Relaxed surfaces of IrSe2 (Pa-3)

Miller indices refer to the conventional cell with roughly a = 6.0 Å. A slab's termination, or an adsorbate's site, needn't be the most stable one. Unless it was free, the lattice is the bulk crystal's, which may come from another functional.

A (100) slab (8 Ir and 16 Se atoms), relaxed in RPBE:
24
Lattice="6.1299 0 0 0 6.1299 0 0 0 25.0908" pbc="T T F"
Se 2.21 0.893 7.148
Se 0.855 3.958 7.148
Ir 0.1 0.018 8.071
Ir 2.965 3.083 8.071
Se 5.381 2.352 8.583
Se 3.814 5.417 8.583
Se 2.311 2.249 10.277
Se 0.754 5.314 10.277
Ir 0.026 2.992 11.038
Ir 3.039 6.057 11.038
Se 5.365 0.69 11.777
Se 3.83 3.755 11.777
Se 2.3 0.69 13.314
Se 0.765 3.755 13.314
Ir 3.091 2.992 14.053
Ir 6.104 6.057 14.053
Se 5.375 2.249 14.814
Se 3.819 5.314 14.814
Se 2.316 2.352 16.508
Se 0.749 5.417 16.508
Ir 3.165 0.018 17.02
Ir 6.03 3.083 17.02
Se 5.275 0.893 17.943
Se 3.92 3.958 17.943

A (100) slab with H added as an adsorbate (1 H, 8 Ir and 16 Se atoms), relaxed in RPBE with the first 16 atoms held:
25
Lattice="6.1299 0 0 0 6.1299 0 0 0 25.0908" pbc="T T F"
Se 2.21 0.893 5.898
Se 0.855 3.958 5.898
Ir 0.1 0.018 6.821
Ir 2.965 3.083 6.821
Se 5.381 2.352 7.333
Se 3.814 5.417 7.333
Se 2.311 2.249 9.027
Se 0.754 5.314 9.027
Ir 0.026 2.992 9.788
Ir 3.039 6.057 9.788
Se 5.365 0.69 10.527
Se 3.83 3.755 10.527
Se 2.3 0.69 12.064
Se 0.765 3.755 12.064
Ir 3.091 2.992 12.803
Ir 6.104 6.057 12.803
Se 3.842 5.294 13.539
Se 5.37 2.229 13.556
Se 2.307 2.336 15.237
Se 0.722 5.378 15.237
Ir 6.021 3.055 15.77
Ir 3.112 6.113 15.85
Se 5.339 0.838 16.653
Se 3.921 3.896 16.728
H 2.61 0.343 17.323
